Relaxed surfaces of Hf6C (R-3)

Miller indices refer to the conventional cell with roughly a = 5.6 Å, c = 15.6 Å. A slab's termination, or an adsorbate's site, needn't be the most stable one. Unless it was free, the lattice is the bulk crystal's, which may come from another functional.

A (0001) slab (3 C and 18 Hf atoms), relaxed in r2SCAN:
21
Lattice="5.5907 0 0 -2.7953 4.8417 0 0 0 28.0648" pbc="T T F"
Hf 1.783 0.001 7.574
Hf 4.699 1.544 7.574
Hf 1.904 3.298 7.574
C 0 0 8.875
Hf 0.919 1.598 10.148
Hf -1.871 3.247 10.148
Hf 0.952 4.838 10.148
Hf -0.914 1.643 12.727
Hf 1.83 3.229 12.727
Hf -0.916 4.812 12.727
C 0 3.228 14.032
Hf 0.916 1.644 15.338
Hf -1.83 3.227 15.338
Hf 0.914 4.813 15.338
Hf 1.876 0.016 17.917
Hf 4.639 1.617 17.917
Hf 1.871 3.209 17.917
C 2.795 1.614 19.19
Hf 3.687 0.07 20.491
Hf 1.013 1.613 20.491
Hf 3.686 3.158 20.491

A (10-11) slab (3 C and 18 Hf atoms), relaxed in r2SCAN:
21
Lattice="5.5907 0 0 -2.7953 5.4454 0 0 0 28.0613" pbc="T T F"
Hf 1.108 0.527 7.654
Hf 1.663 3.774 8.356
Hf 3.818 1.282 9.005
C -2.762 5.387 9.351
Hf -0.897 4.175 9.9
Hf 0.988 1.72 10.463
Hf 1.895 4.656 11.293
Hf 3.732 2.203 12.123
Hf -0.941 5.148 12.93
Hf 0.977 2.699 13.603
C 2.795 1.435 14.031
Hf 4.614 0.171 14.459
Hf 3.736 3.167 15.131
Hf 1.858 0.667 15.939
Hf 0.901 3.66 16.768
Hf 4.603 1.149 17.599
Hf -1.898 4.14 18.162
C -0.033 2.928 18.711
Hf 1.773 1.588 19.057
Hf 1.133 4.541 19.705
Hf -1.108 2.343 20.407

A (2-1-13) slab (5 C and 30 Hf atoms), relaxed in r2SCAN:
35
Lattice="6.121 0 0 2.5532 9.3407 0 0 0 25.2963" pbc="T T F"
Hf 5.212 0.267 7.649
C 1.019 1.389 7.621
Hf 6.019 3.303 7.629
Hf 6.75 6.484 7.646
Hf 2.973 2.433 7.997
Hf 3.812 5.656 8.023
Hf 4.722 8.827 7.992
Hf 0.721 1.458 9.991
Hf 1.568 4.624 9.965
Hf 2.372 7.644 9.951
C 3.558 5.709 10.198
Hf 3.888 0.63 10.415
Hf 4.699 3.756 10.354
Hf 5.511 6.827 10.38
Hf 3.265 5.789 12.422
Hf 2.43 2.64 12.489
Hf 4.153 8.94 12.467
C 3.568 0.698 12.648
Hf 5.536 1.796 12.83
Hf 7.259 8.096 12.807
Hf 6.424 4.947 12.874
Hf 3.248 0.766 14.882
Hf 4.177 3.91 14.916
Hf 4.99 6.98 14.942
C 6.131 5.028 15.099
Hf 1.195 3.092 15.345
Hf 2 6.113 15.332
Hf 2.846 9.278 15.305
Hf 4.967 1.909 17.304
Hf 5.876 5.081 17.273
Hf 6.715 8.304 17.299
Hf 1.923 1.129 17.647
C 6.117 0.007 17.675
Hf 2.939 4.253 17.651
Hf 3.67 7.433 17.668

A (11-23) slab (10 C and 60 Hf atoms), relaxed in r2SCAN:
70
Lattice="6.121 0 0 -1.0146 18.6814 0 0 0 27.3111" pbc="T T F"
Hf 4.488 0.509 8.621
Hf 1.506 12.985 8.641
Hf 2.389 16.001 8.589
Hf 5.106 3.747 8.652
Hf -0.24 6.795 8.688
Hf 0.658 9.861 8.655
Hf -0.734 16.601 8.839
Hf 1.283 1.715 8.86
Hf 1.973 4.674 9.049
Hf 4.467 13.699 9.041
Hf 2.8 7.687 9.134
Hf 3.604 10.667 9.105
C -0.677 18.615 9.409
C 0.012 5.107 10.031
C 2.546 14.336 9.994
Hf 1.366 18.152 10.76
Hf 3.367 2.42 10.911
Hf 0.595 14.897 10.933
Hf 4.157 5.593 10.996
Hf 5.024 8.722 11.017
Hf -0.274 11.72 10.976
Hf 5.512 0.144 11.426
Hf 0.342 3.329 11.384
Hf 2.836 12.621 11.428
Hf 3.69 15.679 11.386
Hf 1.148 6.404 11.482
Hf 1.956 9.498 11.487
C 3.543 0.659 12.371
C 0.003 10.05 12.486
Hf 1.603 1.237 13.342
Hf 4.137 10.589 13.412
Hf 5.007 13.721 13.414
Hf -0.304 16.774 13.405
Hf 2.477 4.398 13.484
Hf 3.307 7.457 13.503
Hf 4.658 2.017 13.827
Hf 2.814 17.64 13.808
Hf 0.304 8.322 13.906
Hf 1.114 11.375 13.897
Hf 1.984 14.507 13.899
Hf 5.532 5.178 13.969
C -0.003 15.047 14.825
C 3.592 5.756 14.94
Hf 5.987 0.011 15.829
Hf 4.165 15.598 15.824
Hf 0.672 3.086 15.927
Hf 1.623 6.271 15.885
Hf 2.431 9.418 15.925
Hf 3.285 12.476 15.883
Hf 2.979 0.822 16.315
Hf 0.274 13.376 16.335
Hf 1.097 16.374 16.294
Hf 3.769 3.995 16.4
Hf 5.526 10.199 16.378
Hf 4.755 6.945 16.551
C 1.003 1.308 17.28
C 3.575 10.76 17.317
C 0.677 6.482 17.902
Hf 2.517 14.429 18.206
Hf 3.321 17.409 18.177
Hf 5.163 1.741 18.262
Hf 1.654 11.398 18.27
Hf 5.852 4.7 18.451
Hf 0.734 8.496 18.472
Hf 0.24 18.302 18.623
Hf 2.03 2.668 18.659
Hf 2.648 5.906 18.69
Hf 3.731 9.096 18.722
Hf 4.615 12.111 18.67
Hf -0.658 15.236 18.656
